Relaxed structures: In0.75Al0.25P/In0.3125Al0.6875As on GaAs(110)

Each layer is strained to the substrate's lattice, and an alloy is one quasirandom cell.

Bulk In0.3125Al0.6875As, strained in its (110) plane (11 Al, 16 As and 5 In atoms), relaxed in r2SCAN+rVV10:
32
Lattice="7.9917 0 0 0 11.302 0 0 0 8.3318" pbc="T T T"
As 1.999 9.78 0.938
In 4.032 0.036 1.047
As 5.977 4.22 1.032
Al 4.025 5.669 1.04
Al 7.957 5.664 1.04
As 5.99 9.667 1.048
In 7.954 0.023 1.05
As 2.007 4.333 1.144
As 0.001 1.572 3.126
Al 2.02 2.914 3.139
Al 5.974 2.913 3.14
As 4.104 6.934 3.125
As 7.886 6.956 3.132
In 2.011 8.432 3.145
Al 5.981 8.425 3.138
As 3.997 1.478 3.229
As 1.999 4.359 5.102
Al 4.03 0.007 5.206
In 7.957 0.019 5.202
As 5.993 4.244 5.218
Al 4.028 5.671 5.207
Al 7.959 5.672 5.206
As 5.898 9.754 5.197
As 2.091 9.867 5.313
As 4.105 1.416 7.186
As 7.892 1.512 7.293
In 2.026 2.94 7.275
Al 5.972 2.923 7.276
As 3.995 6.992 7.288
As 7.99 7.013 7.278
Al 2.01 8.412 7.272
Al 5.98 8.411 7.273

A superlattice of the two layers (30 Al, 32 As, 34 In and 32 P atoms), relaxed in r2SCAN:
128
Lattice="7.9917 0 0 0 11.302 0 0 0 33.2575" pbc="T T T"
P 5.988 9.705 0.941
P 5.977 4.136 0.962
P 2.008 4.214 1.047
In 4.013 5.681 1.037
In 7.97 5.671 1.036
P 2.002 9.731 0.995
In 4.009 11.249 1.071
In 7.978 11.232 1.061
P 0.004 1.35 3.143
In 2.018 2.834 3.15
In 5.979 8.43 3.136
In 5.97 2.833 3.15
P 4.002 6.912 3.238
P 7.986 6.938 3.242
In 2.014 8.426 3.182
P 3.987 1.265 3.254
P 1.997 4.351 5.185
P 5.994 4.381 5.189
Al 3.981 5.644 5.218
Al 0.015 5.653 5.217
P 5.899 9.916 5.172
Al 3.978 11.248 5.223
In 0.028 11.253 5.226
P 2.102 9.82 5.31
P 3.997 1.289 7.161
In 2.023 2.839 7.213
In 5.97 2.843 7.205
P 0.098 7.016 7.163
P 3.899 6.988 7.172
Al 2.015 8.403 7.218
In 5.979 8.417 7.202
P 0 1.384 7.271
P 2.002 9.679 9.227
P 5.985 4.172 9.34
In 0.015 5.659 9.345
In 3.986 5.665 9.346
P 5.993 9.76 9.341
In 0.022 11.237 9.325
In 3.977 11.247 9.324
P 2.012 4.149 9.355
P 0.009 1.324 11.433
P 3.984 1.234 11.536
In 2.02 2.81 11.483
In 5.971 2.808 11.474
P 3.995 6.926 11.54
P 0.003 6.952 11.546
In 2.014 8.445 11.452
In 5.979 8.44 11.489
P 1.999 4.373 13.474
P 5.993 4.401 13.471
Al 0.014 5.658 13.52
Al 3.982 5.652 13.52
In 0.027 11.237 13.528
Al 3.978 11.236 13.523
P 2.102 9.796 13.603
P 5.897 9.89 13.552
P 3.998 1.36 15.402
P 7.989 1.455 15.512
In 2.023 2.907 15.529
In 5.969 2.906 15.503
P 0.094 6.939 15.537
P 3.903 6.914 15.545
Al 2.015 8.341 15.485
In 5.98 8.369 15.569
As 2 9.76 17.47
In 0.007 0.075 17.594
In 3.988 0.086 17.583
Al 0.004 5.705 17.596
Al 3.993 5.707 17.596
As 2.01 4.321 17.723
As 5.982 4.321 17.696
As 5.991 9.788 17.751
As 0.005 1.612 19.689
Al 2.02 2.953 19.743
Al 5.974 2.955 19.745
As 4.095 6.976 19.688
As 7.895 6.999 19.696
In 2.012 8.486 19.726
As 3.992 1.514 19.79
Al 5.98 8.46 19.765
As 1.998 4.404 21.693
Al 4.03 0.05 21.778
In 7.95 0.061 21.769
As 5.993 4.288 21.815
Al 4.027 5.715 21.775
Al 7.959 5.718 21.775
As 5.894 9.793 21.81
As 2.089 9.917 21.896
As 4.109 1.457 23.764
As 7.99 7.058 23.85
As 7.889 1.549 23.868
In 2.026 2.974 23.858
Al 5.974 2.966 23.87
As 3.993 7.037 23.858
Al 2.009 8.46 23.858
Al 5.979 8.453 23.873
Al 4.021 5.713 25.937
Al 7.958 5.707 25.937
As 2 9.816 25.87
In 4.027 0.083 25.966
In 7.955 0.067 25.965
As 5.975 4.269 25.951
As 5.987 9.713 25.969
As 2.006 4.377 26.05
As 0 1.634 28.033
As 4.103 6.965 28.026
As 7.884 6.987 28.031
Al 5.98 8.457 28.045
As 3.995 1.54 28.143
Al 2.018 2.974 28.052
Al 5.973 2.972 28.065
In 2.01 8.467 28.085
As 1.997 4.391 30.034
Al 4.029 0.063 30.113
In 7.95 0.079 30.103
Al 4.03 5.706 30.108
Al 7.956 5.712 30.108
As 5.894 9.821 30.07
As 5.993 4.267 30.17
As 2.087 9.939 30.235
As -0.001 7.145 32.103
As 3.993 7.122 32.111
As 4.107 1.391 32.151
In 2.026 2.909 32.168
Al 5.974 2.909 32.223
Al 2.009 8.522 32.226
Al 5.979 8.517 32.16
As 7.892 1.483 32.256
